Relaxed surfaces of Cu2CdSnSe4 (I-42m)

Miller indices refer to the conventional cell with roughly a = 5.8 Å, c = 11.4 Å. A slab's termination, or an adsorbate's site, needn't be the most stable one. Unless it was free, the lattice is the bulk crystal's, which may come from another functional.

A (001) slab (2 Cd, 4 Cu, 8 Se and 2 Sn atoms), relaxed in r2SCAN+rVV10:
16
Lattice="5.8242 0 0 0 5.8242 0 0 0 25.7835" pbc="T T F"
Se 4.181 1.386 8.402
Cu 0 2.912 8.378
Se 1.643 4.439 8.402
Cd 0 0 9.994
Sn 2.912 2.912 10.044
Se 1.48 1.488 11.645
Se 4.344 4.337 11.645
Cu 2.912 0 12.885
Cu 0 2.912 12.899
Se 4.392 1.425 14.138
Se 1.432 4.4 14.138
Sn 0 0 15.739
Cd 2.912 2.912 15.79
Cu 2.912 0 17.405
Se 1.269 1.526 17.382
Se 4.555 4.298 17.382

A (001) slab with CdSe4Sn beyond the crystal's formula (4 Cd, 6 Cu, 16 Se and 4 Sn atoms), relaxed in r2SCAN+rVV10:
30
Lattice="5.8242 0 0 0 11.6484 0 0 0 25.7835" pbc="T T F"
Se 1.391 1.648 8.449
Se 4.302 4.34 8.431
Se 1.512 7.321 8.439
Se 4.438 9.991 8.458
Cu 2.914 11.643 8.458
Cd 5.819 5.825 9.927
Sn 2.942 2.995 9.999
Sn 2.883 8.652 10.009
Cd 0.007 11.645 10.003
Se 4.324 1.499 11.635
Se 1.474 4.357 11.653
Se 4.35 7.295 11.669
Se 1.502 10.143 11.652
Cu 2.911 0.001 12.886
Cu 0 2.913 12.886
Cu 2.912 5.823 12.898
Cu 5.823 8.735 12.897
Se 1.438 1.441 14.115
Se 4.386 4.38 14.13
Se 1.412 7.237 14.149
Se 4.414 10.242 14.131
Sn 5.795 0.084 15.775
Sn 0.029 5.741 15.784
Cd 2.919 8.74 15.781
Cd 2.907 2.911 15.856
Se 4.424 1.416 17.344
Se 4.304 7.088 17.334
Cu 0.002 8.741 17.326
Se 1.526 10.394 17.325
Se 1.39 4.397 17.353

A (001) slab with CdSe2Sn beyond the crystal's formula (6 Cd, 10 Cu, 22 Se and 6 Sn atoms), relaxed in r2SCAN+rVV10:
44
Lattice="5.8242 0 0 0 11.6484 0 0 0 31.4853" pbc="T T F"
Se 1.372 1.523 8.438
Se 4.253 4.369 8.439
Se 4.402 9.849 8.499
Cu 2.908 11.523 8.487
Sn 2.909 2.894 9.939
Sn 2.647 8.385 9.871
Cd 5.778 11.508 10.028
Cd 5.465 5.477 10.382
Se 4.363 1.519 11.611
Se 1.593 10.154 11.627
Se 1.604 4.34 11.683
Se 4.391 7.435 11.695
Cu 2.96 0.03 12.846
Cu 0.044 2.923 12.849
Cu 3.033 5.885 12.887
Cu 0.106 8.824 12.894
Se 1.449 1.424 14.12
Se 1.464 7.245 14.133
Se 4.417 10.239 14.14
Se 4.44 4.379 14.156
Sn 0.037 0.001 15.741
Cd 2.917 2.912 15.743
Sn 0.037 5.824 15.744
Cd 2.942 8.736 15.743
Se 4.44 1.446 17.329
Se 4.417 7.234 17.346
Se 1.449 4.4 17.365
Se 1.464 10.228 17.352
Cu 0.044 2.902 18.636
Cu 2.96 5.795 18.639
Cu 0.106 8.649 18.592
Cu 3.033 11.587 18.598
Se 1.604 1.484 19.803
Se 4.391 10.038 19.791
Se 4.363 4.306 19.874
Se 1.593 7.318 19.859
Cd 5.465 0.347 21.104
Sn 2.909 2.93 21.546
Cd 5.778 5.965 21.457
Sn 2.647 9.087 21.615
Se 4.253 1.455 23.046
Se 1.372 4.301 23.048
Cu 2.908 5.95 22.998
Se 4.402 7.624 22.987
